Relaxed structures from a DFT study of a Ge dangling bond (backed by three Ge) near the interface of HfO2 on Ge(001)

They can include metastable forms and reference structures, such as a clean host or a free molecule. Learned potentials proposed many of the starting structures, and made any amorphous part.

A periodic cell (Ge88H3Hf37O86, charge +1), relaxed in r2SCAN:
214
Lattice="11.3521 0 0 0 11.3521 0 -0.0988 -0.4446 27.7928" pbc="T T T"
Ge 0.385 2.415 0.48
Ge 8.222 5.504 0.55
Ge 5.918 7.93 0.488
Ge 11.15 8.771 0.502
Ge 2.697 0.022 0.639
Ge 3.353 4.988 0.595
Ge 5.169 3.219 0.682
Ge 8.836 11.306 0.659
Ge 9.861 7.029 1.727
Ge 7.125 9.795 1.716
Ge 1.493 4.105 1.911
Ge 4.235 6.885 1.929
Ge 4.241 1.367 1.962
Ge 1.35 9.895 2.031
Ge 10.114 1.404 2.087
Ge 6.978 4.1 2.072
Ge -0.011 5.612 3.195
Ge 5.714 11.227 3.235
Ge 2.827 8.402 3.304
Ge 8.516 8.433 3.28
Ge 8.533 2.751 3.401
Ge 2.811 2.701 3.451
Ge 5.667 5.612 3.478
Ge 0.04 11.279 3.545
Ge 1.404 6.986 4.723
Ge 4.274 9.849 4.727
Ge 7.109 1.27 4.752
Ge 4.239 4.154 4.832
Ge 9.952 4.239 4.762
Ge 7.107 7.07 4.804
Ge 9.898 9.823 4.806
Ge 1.443 1.35 4.934
Ge 2.891 -0.098 6.248
Ge 8.504 -0.096 6.226
Ge 5.703 2.73 6.187
Ge 2.82 5.599 6.198
Ge 8.53 5.65 6.211
Ge 0.005 8.414 6.18
Ge 5.676 8.469 6.221
Ge -0.006 2.811 6.255
Ge 9.907 1.359 7.646
Ge 7.105 4.187 7.613
Ge 4.236 7.028 7.628
Ge 1.412 9.843 7.629
Ge 4.303 1.35 7.658
Ge 1.431 4.23 7.673
Ge 9.951 7.046 7.657
Ge 7.098 9.872 7.672
Ge 5.673 5.606 9.05
Ge -0.004 -0.061 9.058
Ge 5.706 -0.052 9.089
Ge 2.88 2.801 9.061
Ge 8.526 2.814 9.075
Ge 0.001 5.637 9.085
Ge 2.798 8.421 9.064
Ge 8.556 8.487 9.091
Ge 1.405 1.414 10.439
Ge 7.134 7.025 10.45
Ge 4.229 9.865 10.423
Ge 7.119 1.394 10.497
Ge 4.258 4.227 10.548
Ge 9.974 4.216 10.518
Ge 1.352 7.065 10.553
Ge 9.96 9.904 10.582
Ge 2.797 -0.042 11.792
Ge 5.664 8.439 11.794
Ge 5.726 2.795 11.947
Ge 8.592 5.675 11.925
Ge 8.582 0.073 11.964
Ge 0.06 2.823 11.959
Ge 2.723 5.605 11.952
Ge -0.014 8.471 12.089
Ge 4.164 1.372 13.221
Ge 4.212 7.03 13.217
Ge 7.054 9.95 13.154
Ge 7.321 4.12 13.332
Ge 1.464 9.993 13.383
Ge 10.046 1.44 13.475
Ge 1.344 4.281 13.545
Ge 9.958 6.994 13.589
Ge 5.839 5.682 14.372
Ge 5.478 -0.168 14.518
Ge 8.161 8.36 14.603
Ge 3.191 8.779 14.586
Ge 2.629 2.564 14.708
Ge 9.2 3.333 14.831
O 6.695 7.271 14.805
Ge 0.232 0.171 14.929
Ge 10.917 5.185 15.08
O 4.378 9.985 15.319
H 6.273 0.514 15.645
O 1.435 1.427 15.554
O 5.659 5.267 16.089
O 3.534 2.85 16.169
O 2.51 8.441 16.151
O 2.909 5.667 16.284
O 8.049 8.756 16.34
O 10.754 10.998 16.377
O 8.799 2.931 16.531
O 8.323 5.861 16.668
O 0.001 5.585 16.789
Hf 6.465 7.112 16.939
O 11.266 8.052 17.105
Hf 1.742 6.962 17.302
O 4.829 8.023 17.32
O 4.212 0.538 17.398
O 7.962 0.498 17.424
O 1.971 10.719 17.412
O 5.763 3.041 17.498
Hf 3.867 4.42 17.487
Hf 7.47 4.19 17.588
Hf 3.851 9.769 17.612
Hf 2.32 1.384 17.745
Hf 6.088 1.101 17.943
O 2 3.413 18.018
Hf 9.712 6.89 18.033
Hf 0.19 9.899 18.032
Hf 8.066 9.894 18.141
O 6.036 10.258 18.207
Hf 9.665 1.61 18.306
O 5.883 5.598 18.452
O 7.629 7.668 18.542
O 0.4 1.182 18.592
O 2.03 8.465 18.728
O 10.387 3.512 18.841
O 2.594 5.721 18.806
O 9.757 11.01 18.857
O 7.957 2.656 19.005
O 9.777 8.737 18.966
O 8.436 5.265 19.076
Hf 0.741 4.402 19.285
O 10.899 6.271 19.508
O 3.916 10.011 19.614
O 4.143 3.774 19.742
O 2.76 1.183 19.762
O 5.692 0.978 19.87
Hf 6.826 6.409 20.021
O 0.568 10.249 20.016
O 7.715 10.19 20.144
Hf 9.002 3.792 20.492
O 5.992 8.153 20.546
Hf 5.712 10.242 20.603
Hf 0.87 0.946 20.736
O 10.029 1.663 20.656
O 1.169 3.011 20.691
Hf 2.407 9.108 20.69
Hf 4.35 2.115 20.824
Hf 3.372 5.444 20.759
Hf 9.608 10.063 20.813
O 1.331 5.509 21.033
O 3.356 7.373 21.219
O 7.819 5.261 21.371
O 5.331 5.749 21.463
O 10.499 4.526 21.612
O 9.427 8.276 21.72
Hf 10.947 6.643 21.804
O 0.842 8.275 21.986
O 4.166 9.523 22.026
O 1.967 10.836 21.979
O 10.823 -0.309 22.202
O 8.125 2.928 22.18
O 5.429 0.272 22.272
O 8.352 -0.09 22.425
O 3.176 1.718 22.404
Hf 5.129 7.717 22.405
O 5.309 3.061 22.456
Hf 0.949 3.978 22.535
O 3.003 4.351 22.451
Hf 9.502 1.499 22.682
O 6.718 9.132 22.824
Hf 6.725 4.414 22.853
O 0.308 1.98 22.988
Hf 3.614 -0.156 23.284
O 9.577 6.415 23.368
O 6.762 6.627 23.354
Hf 0.649 9.779 23.365
O 0.688 5.812 23.483
Hf 8.385 8.136 23.654
Hf 6.752 -0.305 23.814
Hf 3.743 3.164 23.89
O 2.506 9.664 24.169
O 4.592 7.431 24.336
O 10.339 8.984 24.305
O 9.805 3.446 24.465
O 1.714 3.642 24.539
O 4.971 4.641 24.589
O 9.797 0.957 24.689
O 7.222 1.506 24.68
O 7.477 4.532 24.747
O 4.964 10.469 24.688
O 2.867 1.346 24.793
O 8.059 9.872 24.926
Hf 0.843 1.68 24.98
O 0.461 -0.34 25.07
Hf 9.406 5.386 25.068
Hf 6.104 6.256 25.276
Hf 1.454 5.704 25.41
O 8.115 7.023 25.441
Hf 3.665 8.817 25.592
Hf 9.845 10.493 25.596
Hf 8.663 2.365 25.725
O 2.191 7.475 25.773
O 11.042 5.728 26.179
O 11.059 2.299 26.632
O 5.264 7.773 26.64
O 2.708 4.809 26.765
O 8.667 0.5 26.967
O 8.721 4.092 26.993
H 0.412 7.958 27.003
H 5.564 2.383 27.069
O 3.337 9.927 27.231
O 6.745 6.022 27.595
O 9.951 9.693 27.6
O 1.502 0.787 27.66

A periodic cell (Ge88H3Hf37O86, net moment 1 μB), relaxed in r2SCAN:
214
Lattice="11.3521 0 0 0 11.3521 0 -0.0988 -0.4446 27.7928" pbc="T T T"
Ge 11.077 8.851 0.396
Ge 0.42 2.485 0.478
Ge 8.197 5.541 0.518
Ge 5.89 7.973 0.485
Ge 8.748 0.038 0.646
Ge 2.717 0.063 0.597
Ge 5.161 3.257 0.664
Ge 3.353 5.033 0.656
Ge 9.854 7.064 1.649
Ge 7.102 9.822 1.704
Ge 4.243 1.397 1.939
Ge 1.51 4.119 1.95
Ge 1.32 9.924 1.938
Ge 10.115 1.434 2.037
Ge 6.976 4.127 2.046
Ge 4.243 6.92 1.952
Ge 11.319 5.637 3.141
Ge 8.51 8.441 3.231
Ge 5.694 11.239 3.207
Ge 2.791 8.435 3.253
Ge 8.532 2.77 3.356
Ge 2.819 2.7 3.454
Ge 5.673 5.622 3.47
Ge 0.027 11.286 3.485
Ge 7.109 1.275 4.697
Ge 9.946 4.255 4.706
Ge 1.382 6.992 4.662
Ge 4.252 9.858 4.678
Ge 4.246 4.156 4.811
Ge 7.119 7.077 4.769
Ge 9.896 9.822 4.75
Ge 1.435 1.333 4.895
Ge 5.706 2.716 6.147
Ge 2.798 5.599 6.142
Ge -0.012 8.397 6.13
Ge -0.019 2.811 6.19
Ge 8.533 5.644 6.172
Ge 5.662 8.468 6.161
Ge 2.881 11.24 6.213
Ge 8.496 11.251 6.167
Ge 4.303 1.331 7.609
Ge 9.905 1.35 7.572
Ge 1.422 4.208 7.61
Ge 7.109 4.171 7.551
Ge 4.221 7.021 7.552
Ge 9.948 7.028 7.618
Ge 1.409 9.805 7.563
Ge 7.093 9.858 7.603
Ge -0.013 -0.103 8.965
Ge 5.708 -0.079 9.043
Ge 2.863 2.769 9.006
Ge 8.527 2.791 9.015
Ge 0.006 5.609 9.043
Ge 5.65 5.584 8.959
Ge 2.798 8.398 9.017
Ge 8.53 8.464 9.04
Ge 1.403 1.326 10.349
Ge 7.133 1.36 10.433
Ge 7.088 6.988 10.361
Ge 4.243 9.827 10.374
Ge 4.26 4.202 10.457
Ge 9.977 4.172 10.452
Ge 1.377 7.026 10.496
Ge 9.96 9.88 10.494
Ge 2.812 -0.083 11.764
Ge 8.556 5.655 11.819
Ge 5.644 8.385 11.776
Ge 8.596 0.033 11.914
Ge 0.057 2.707 11.865
Ge 5.717 2.769 11.859
Ge 2.743 5.543 11.905
Ge -0.018 8.443 11.996
Ge 7.07 9.899 13.085
Ge 4.172 1.37 13.166
Ge 7.356 4.039 13.208
Ge 4.203 6.97 13.223
Ge 1.472 9.921 13.317
Ge 10.032 1.399 13.444
Ge 1.261 4.225 13.377
Ge 9.98 6.919 13.423
Ge 5.914 5.617 14.296
Ge 5.503 -0.189 14.445
Ge 8.225 8.325 14.545
Ge 3.173 8.722 14.633
Ge 2.611 2.572 14.672
Ge 9.29 3.408 14.747
O 6.786 7.194 14.694
Ge 0.263 0.094 14.893
Ge 11.017 5.279 15.021
O 4.366 9.993 15.226
O 1.494 1.334 15.511
H 6.309 0.461 15.584
O 5.823 5.187 16.013
O 3.538 2.854 16.108
O 2.55 8.451 16.224
O 7.988 8.787 16.251
O 10.877 10.787 16.312
O 8.792 2.969 16.415
O 2.975 5.636 16.353
O 8.439 5.896 16.675
Hf 6.554 7.094 16.85
O -0.045 7.914 17.031
O 4.935 8.057 17.161
O 4.286 0.52 17.32
Hf 1.779 6.887 17.422
O 8.03 0.484 17.468
O 5.766 3.009 17.491
Hf 7.482 4.15 17.48
Hf 3.959 4.402 17.536
O 2.044 10.638 17.535
Hf 3.981 9.79 17.563
Hf 2.387 1.304 17.706
Hf 6.161 1.08 17.948
O 0.21 5.643 17.936
Hf 0.21 9.715 18.033
O 2.166 3.328 18.083
Hf 8.134 9.81 18.143
Hf 9.787 6.72 18.213
O 6.069 10.256 18.191
O 5.795 5.611 18.361
Hf 9.688 1.564 18.463
O 7.578 7.685 18.52
O 0.462 1.211 18.555
O 9.823 10.904 18.801
O 2.766 5.672 18.883
O 1.835 8.325 18.886
O 9.822 8.625 18.873
O 7.998 2.69 19.001
O 10.421 3.471 18.979
O 8.28 5.234 18.978
Hf 0.87 4.256 19.281
O 3.925 9.877 19.575
O 2.847 1.117 19.736
O 5.715 0.954 19.849
O 4.213 3.754 19.844
Hf 6.742 6.418 19.933
O 0.537 10.215 20.058
O 7.727 10.179 20.12
O 10.182 6.142 20.187
Hf 9.026 4.004 20.479
O 5.936 8.149 20.504
O 10.058 1.356 20.59
Hf 5.725 10.228 20.576
Hf 0.957 0.859 20.651
Hf 2.39 9.095 20.746
O 1.236 2.875 20.819
Hf 3.372 5.43 20.837
Hf 4.395 2.08 20.872
Hf 9.573 10.385 20.924
O 1.212 5.445 21.002
O 7.804 5.411 21.343
O 3.319 7.354 21.322
O 5.332 5.775 21.476
O 10.432 3.907 21.911
Hf 10.96 6.753 21.929
O 9.528 8.577 21.897
O 4.155 9.541 22.036
O 2 10.841 21.976
O 8.041 2.998 22.075
O 0.884 8.323 22.131
O 5.419 0.315 22.212
O 8.357 0.13 22.345
O 10.886 -0.138 22.356
Hf 5.143 7.755 22.399
O 3.2 1.744 22.466
O 5.322 3.13 22.465
O 3.02 4.388 22.52
Hf 0.992 3.893 22.62
Hf 9.66 1.821 22.723
O 6.732 9.217 22.708
Hf 6.74 4.481 22.783
Hf 3.639 -0.127 23.284
O 9.524 6.441 23.347
O 0.351 2.042 23.376
O 6.762 6.699 23.371
Hf 0.589 9.881 23.446
O 0.625 5.726 23.524
Hf 8.372 8.21 23.628
Hf 6.805 -0.178 23.718
Hf 3.849 3.197 23.95
O 4.592 7.486 24.329
O 2.426 9.875 24.301
O 9.574 3.41 24.43
O 10.321 9.061 24.432
O 9.267 0.981 24.602
O 4.995 10.426 24.612
O 6.705 1.639 24.724
O 1.865 3.694 24.657
O 7.402 4.532 24.738
O 4.922 4.723 24.703
O 3.104 1.396 24.909
O 7.96 9.886 24.88
O 0.279 -0.137 25.129
Hf 9.387 5.387 25.055
Hf 1.13 1.724 25.222
Hf 6.09 6.31 25.283
Hf 1.453 5.736 25.433
O 8.125 7 25.461
Hf 3.682 8.884 25.549
Hf 8.246 2.466 25.61
Hf 9.701 10.636 25.577
O 2.18 7.533 25.684
O 11.011 5.744 26.17
O 11.2 2.476 26.648
O 5.242 7.816 26.642
O 2.641 4.957 26.887
H 0.301 8.062 26.871
O 8.496 0.599 26.979
H 5.539 2.421 27.044
O 8.643 4.117 26.956
O 3.399 9.949 27.242
O 1.578 0.882 27.585
O 6.703 6.058 27.609
O 9.854 9.785 27.576

A periodic cell (Ge88H3Hf37O86, charge +1), relaxed in r2SCAN:
214
Lattice="11.3521 0 0 0 11.3521 0 -0.0988 -0.4446 27.7928" pbc="T T T"
Ge 11.065 8.797 0.447
Ge 0.358 2.456 0.465
Ge 8.133 5.518 0.547
Ge 5.838 7.953 0.509
Ge 2.656 0.052 0.615
Ge 3.286 5.001 0.623
Ge 5.112 3.239 0.666
Ge 8.746 11.332 0.694
Ge 9.809 7.035 1.681
Ge 7.063 9.798 1.72
Ge 4.199 1.382 1.942
Ge 1.454 4.102 1.941
Ge 4.176 6.894 1.94
Ge 1.291 9.906 1.973
Ge 10.082 1.423 2.064
Ge 6.92 4.099 2.066
Ge 11.287 5.623 3.163
Ge 8.473 8.428 3.248
Ge 5.66 11.235 3.212
Ge 2.764 8.421 3.269
Ge 2.775 2.691 3.447
Ge 8.495 2.762 3.373
Ge 5.622 5.614 3.467
Ge 0 11.28 3.508
Ge 7.071 1.27 4.711
Ge 9.911 4.248 4.725
Ge 1.355 6.992 4.681
Ge 4.228 9.852 4.689
Ge 4.203 4.146 4.808
Ge 7.077 7.066 4.772
Ge 9.862 9.817 4.761
Ge 1.409 1.334 4.907
Ge 5.67 2.723 6.148
Ge 2.776 5.598 6.142
Ge 11.319 8.412 6.137
Ge 11.312 2.813 6.196
Ge 8.5 5.651 6.175
Ge 5.643 8.47 6.164
Ge 2.863 11.249 6.216
Ge 8.47 11.252 6.168
Ge 4.204 7.022 7.55
Ge 4.283 1.337 7.622
Ge 9.879 1.356 7.571
Ge 1.398 4.221 7.613
Ge 7.075 4.181 7.554
Ge 9.929 7.036 7.617
Ge 1.387 9.833 7.573
Ge 7.073 9.865 7.609
Ge -0.027 -0.06 8.972
Ge 5.695 -0.074 9.04
Ge 2.845 2.797 8.997
Ge 8.497 2.798 8.994
Ge -0.01 5.626 9.037
Ge 5.636 5.603 8.963
Ge 2.785 8.409 8.989
Ge 8.537 8.487 9.025
Ge 7.083 7.037 10.348
Ge 1.397 1.377 10.367
Ge 7.122 1.374 10.429
Ge 9.952 4.182 10.431
Ge 4.22 9.827 10.355
Ge 4.232 4.224 10.455
Ge 1.368 7.055 10.487
Ge 9.959 9.908 10.491
Ge 2.795 -0.087 11.708
Ge 5.671 2.763 11.814
Ge 8.533 5.652 11.774
Ge 5.635 8.409 11.752
Ge 8.604 0.053 11.894
Ge 0.009 2.761 11.879
Ge 2.747 5.613 11.895
Ge 0.031 8.513 11.98
Ge 4.14 1.349 13.102
Ge 7.037 9.963 13.05
Ge 7.233 4.1 13.154
Ge 4.215 7.011 13.23
Ge 1.376 4.213 13.408
Ge 9.89 7.097 13.357
Ge 1.505 9.986 13.351
Ge 10.086 1.344 13.466
Ge 5.869 5.657 14.338
Ge 5.518 -0.111 14.424
Ge 10.698 5.092 14.457
Ge 8.147 8.415 14.52
Ge 2.701 2.551 14.644
Ge 9.019 3.217 14.623
Ge 3.218 8.775 14.594
O 6.782 7.221 14.714
Ge 0.372 0.15 14.978
O 4.44 10.021 15.225
H 6.312 0.606 15.524
O 1.594 1.406 15.592
O 3.921 3.087 15.716
O 5.884 5.244 16.057
O 3.095 5.617 16.164
O 2.674 8.423 16.19
O 8.017 8.818 16.232
O 8.681 3.003 16.322
O 11.002 10.785 16.384
O 8.536 5.916 16.657
Hf 6.66 7.135 16.885
O 0.161 7.783 16.865
Hf 4.118 4.367 17.344
Hf 1.953 6.786 17.31
O 4.99 7.991 17.256
O 4.348 0.663 17.409
O 2.204 10.605 17.396
O 8.223 0.519 17.536
O 5.857 3.023 17.47
Hf 7.55 4.197 17.539
Hf 4.168 9.8 17.498
O 0.333 5.512 17.723
O 2.354 3.223 17.85
O 6.174 10.344 17.805
Hf 2.442 1.184 17.91
Hf 0.486 9.555 17.918
Hf 6.27 1.116 18.008
Hf 9.956 6.755 18.06
Hf 8.236 9.88 18.134
O 5.98 5.597 18.396
O 9.944 8.791 18.407
O 7.689 7.736 18.544
O 0.457 1.229 18.635
Hf 9.727 1.54 18.645
O 2.929 5.557 18.722
O 1.963 8.216 18.805
O 10.464 3.518 18.913
O 7.994 2.697 19.007
O 8.464 5.258 19.011
Hf 1.006 4.126 19.091
O 9.728 11.017 19.377
O 4.031 9.845 19.541
O 0.89 10.236 19.838
O 5.74 0.865 19.897
O 2.852 1.042 19.879
O 4.283 3.643 19.863
Hf 6.895 6.468 19.96
O 10.387 6.574 19.996
O 7.537 10.083 20.052
Hf 9.118 3.969 20.49
O 5.948 8.123 20.574
Hf 0.841 0.794 20.726
O 1.202 2.825 20.744
Hf 3.449 5.364 20.717
Hf 2.414 9.061 20.683
Hf 5.644 10.207 20.739
O 10.007 1.816 20.767
O 1.351 5.335 20.771
Hf 4.43 2.027 20.951
Hf 9.168 10.308 21.206
O 3.344 7.286 21.257
O 7.934 5.458 21.367
O 5.405 5.724 21.449
O 10.512 4.476 21.841
Hf 10.879 6.685 21.901
O 9.352 8.459 21.934
O 0.825 8.318 22.021
O 1.925 10.834 22.038
O 8.08 3.072 22.104
O 4.081 9.498 22.071
O 10.795 -0.211 22.189
O 5.332 0.295 22.326
O 8.183 0.199 22.437
Hf 5.076 7.679 22.394
O 3.161 1.743 22.502
Hf 1.036 3.947 22.474
O 3.071 4.38 22.461
O 5.35 3.104 22.565
Hf 6.754 4.521 22.749
Hf 9.534 1.815 22.807
O 6.689 9.241 22.76
O 0.241 2.091 23.237
Hf 3.527 -0.131 23.35
O 0.809 5.821 23.41
O 6.703 6.692 23.4
Hf 0.56 9.817 23.37
O 9.532 6.437 23.47
Hf 8.296 8.131 23.743
Hf 6.654 -0.256 23.909
Hf 3.795 3.207 23.965
O 4.528 7.467 24.339
O 2.36 9.766 24.294
O 9.463 3.348 24.44
O 10.279 9.041 24.397
O 1.782 3.673 24.553
O 9.289 0.907 24.66
O 7.283 4.561 24.719
O 4.897 10.421 24.697
O 2.978 1.367 24.916
O 6.714 1.561 24.878
O 4.755 4.724 24.851
O 0.261 -0.152 25.025
O 7.932 9.853 24.963
Hf 1.004 1.749 25.124
Hf 9.272 5.336 25.113
Hf 5.987 6.264 25.318
Hf 1.421 5.699 25.371
O 8.051 6.975 25.527
Hf 3.586 8.815 25.602
Hf 9.73 10.563 25.609
Hf 8.277 2.337 25.74
O 2.133 7.474 25.799
O 10.976 5.661 26.086
O 11.092 2.396 26.622
O 5.183 7.795 26.666
O 2.528 4.815 26.851
H 0.279 7.981 26.923
O 8.51 0.553 27.028
O 8.572 4.09 26.97
H 5.514 2.395 27.058
O 3.322 9.934 27.252
O 1.49 0.836 27.6
O 6.638 6.027 27.634
O 9.86 9.744 27.607

A periodic cell (Ge88H3Hf37O86, net moment 1 μB), relaxed in r2SCAN:
214
Lattice="11.3521 0 0 0 11.3521 0 -0.0988 -0.4446 27.7928" pbc="T T T"
Ge 0.33 2.417 0.467
Ge 8.138 5.493 0.538
Ge 5.85 7.931 0.49
Ge 11.124 8.722 0.476
Ge 2.641 0.032 0.616
Ge 3.278 4.969 0.649
Ge 5.106 3.213 0.653
Ge 8.82 11.222 0.703
Ge 9.827 6.989 1.691
Ge 7.082 9.758 1.722
Ge 4.201 1.357 1.937
Ge 4.19 6.876 1.933
Ge 1.446 4.06 1.95
Ge 1.307 9.882 1.998
Ge 10.09 1.373 2.08
Ge 6.921 4.071 2.051
Ge 11.298 5.589 3.176
Ge 5.678 11.216 3.205
Ge 2.789 8.403 3.28
Ge 8.492 8.396 3.256
Ge 8.499 2.734 3.364
Ge 2.782 2.66 3.456
Ge 5.637 5.595 3.46
Ge 0.023 11.257 3.533
Ge 7.082 1.256 4.712
Ge 9.92 4.218 4.727
Ge 1.368 6.972 4.681
Ge 4.251 9.837 4.695
Ge 4.214 4.134 4.806
Ge 7.09 7.042 4.778
Ge 9.874 9.797 4.771
Ge 1.426 1.313 4.929
Ge 2.795 5.593 6.147
Ge -0.015 8.394 6.143
Ge 5.688 2.715 6.15
Ge 11.326 2.799 6.208
Ge 8.518 5.63 6.18
Ge 5.664 8.459 6.171
Ge 2.886 11.231 6.23
Ge 8.489 11.248 6.173
Ge 4.301 1.335 7.625
Ge 9.898 1.348 7.591
Ge 1.418 4.214 7.613
Ge 7.093 4.172 7.566
Ge 4.216 7.023 7.562
Ge 9.944 7.026 7.623
Ge 1.406 9.811 7.583
Ge 7.093 9.864 7.609
Ge -0.002 -0.078 8.981
Ge 5.718 -0.07 9.039
Ge 2.867 2.795 9.002
Ge 8.526 2.805 9.016
Ge 0.02 5.626 9.036
Ge 5.653 5.605 8.966
Ge 2.81 8.415 9.019
Ge 8.548 8.488 9.027
Ge 1.42 1.369 10.363
Ge 7.132 1.381 10.434
Ge 9.99 4.201 10.447
Ge 7.092 7.043 10.352
Ge 4.252 9.854 10.38
Ge 4.249 4.237 10.465
Ge 1.386 7.05 10.501
Ge 9.969 9.903 10.503
Ge 2.848 -0.035 11.74
Ge 5.707 2.796 11.828
Ge 8.578 5.709 11.764
Ge 5.66 8.425 11.772
Ge 8.604 0.062 11.896
Ge 0.065 2.761 11.864
Ge 2.768 5.613 11.919
Ge 0.033 8.497 11.987
Ge 7.318 4.13 13.123
Ge 7.07 9.96 13.093
Ge 4.193 1.409 13.178
Ge 4.234 7.032 13.257
Ge 1.537 9.978 13.308
Ge 10.072 1.396 13.422
Ge 1.354 4.228 13.404
Ge 9.953 7.033 13.392
Ge 5.943 5.68 14.298
Ge 5.537 -0.114 14.469
Ge 8.232 8.41 14.539
Ge 9.138 3.337 14.611
Ge 3.233 8.816 14.63
Ge 2.659 2.582 14.703
Ge 10.846 5.173 14.732
O 6.805 7.268 14.711
Ge 0.333 0.143 14.847
O 4.389 10.094 15.277
O 1.513 1.389 15.528
H 6.331 0.553 15.605
O 5.913 5.222 16.013
O 3.566 2.865 16.155
O 2.584 8.493 16.2
O 10.967 10.784 16.247
O 8.632 3.027 16.275
O 3.085 5.677 16.333
O 8.062 8.856 16.26
O 8.509 5.972 16.639
Hf 6.601 7.148 16.854
O 0.005 7.965 17.022
O 5.021 8.172 17.164
Hf 7.479 4.21 17.447
Hf 1.881 6.929 17.367
O 8.088 0.536 17.525
O 4.369 0.606 17.474
O 5.762 3.081 17.549
O 2.131 10.712 17.514
Hf 3.985 4.418 17.56
Hf 4.056 9.873 17.649
O 0.287 5.619 17.651
Hf 2.438 1.377 17.787
Hf 0.337 9.78 17.944
Hf 6.258 1.194 18.096
O 2.181 3.391 18.12
Hf 9.893 6.727 18.093
Hf 8.152 9.868 18.14
O 6.168 10.344 18.301
O 5.832 5.693 18.357
O 7.652 7.755 18.507
O 0.498 1.213 18.603
Hf 9.737 1.551 18.567
O 9.933 10.851 18.703
O 1.998 8.394 18.811
O 7.994 2.719 18.947
O 10.442 3.497 18.866
O 8.319 5.279 18.938
O 2.796 5.718 18.87
O 9.972 8.561 19.012
Hf 0.839 4.408 19.241
O 4.029 9.958 19.654
O 2.849 1.16 19.82
O 4.248 3.743 19.906
Hf 6.809 6.495 19.926
O 5.817 0.996 20.002
O 10.419 6.01 19.964
O 0.635 10.242 19.993
O 7.933 10.189 20.191
Hf 9.111 4.069 20.41
O 5.99 8.208 20.525
O 10.043 1.526 20.619
Hf 0.949 0.937 20.726
O 1.167 2.953 20.74
Hf 2.446 9.124 20.718
Hf 9.872 9.851 20.693
Hf 5.876 10.281 20.721
Hf 3.407 5.424 20.834
Hf 4.418 2.083 20.988
O 1.316 5.464 20.989
O 7.925 5.524 21.303
O 3.345 7.372 21.285
O 5.387 5.787 21.433
O 9.39 8.246 21.81
O 10.479 4.344 21.89
Hf 10.886 6.568 21.915
O 0.743 8.294 21.946
O 8.095 3.096 21.977
O 1.91 10.844 22.019
O 4.136 9.565 22.064
O 10.676 10.951 22.237
O 5.313 0.355 22.35
Hf 5.116 7.784 22.391
O 3.114 1.773 22.481
O 8.04 0.343 22.554
O 5.319 3.161 22.618
Hf 0.985 3.907 22.559
O 3.029 4.42 22.562
Hf 9.442 1.657 22.675
Hf 6.794 4.533 22.693
O 6.684 9.276 22.724
O 0.275 1.941 23.117
Hf 3.537 -0.137 23.338
O 6.71 6.735 23.343
O 9.508 6.368 23.446
Hf 0.557 9.753 23.375
O 0.719 5.786 23.488
Hf 8.326 8.13 23.653
Hf 6.678 -0.209 23.915
Hf 3.753 3.231 24.024
O 2.406 9.667 24.197
O 4.535 7.463 24.308
O 9.472 3.352 24.427
O 10.294 8.932 24.368
O 1.685 3.624 24.602
O 7.245 4.634 24.635
O 9.549 0.886 24.669
O 4.864 10.435 24.716
O 2.892 1.346 24.891
O 7.977 9.849 24.901
O 6.903 1.52 25.012
O 4.685 4.715 24.971
O 0.353 -0.315 25.072
Hf 0.9 1.656 25.058
Hf 9.237 5.323 25.108
Hf 5.988 6.274 25.271
Hf 1.371 5.675 25.434
O 8.037 7.003 25.477
Hf 3.593 8.81 25.584
Hf 9.767 10.471 25.591
Hf 8.525 2.238 25.808
O 2.141 7.44 25.796
O 10.92 5.672 26.135
O 10.984 2.294 26.624
O 5.193 7.79 26.652
O 8.556 4.072 26.945
O 2.443 4.776 26.909
O 8.624 0.423 27.028
H 5.495 2.368 27.045
H 0.404 7.914 26.985
O 3.275 9.92 27.23
O 1.469 0.817 27.614
O 6.665 6.023 27.619
O 9.909 9.631 27.605
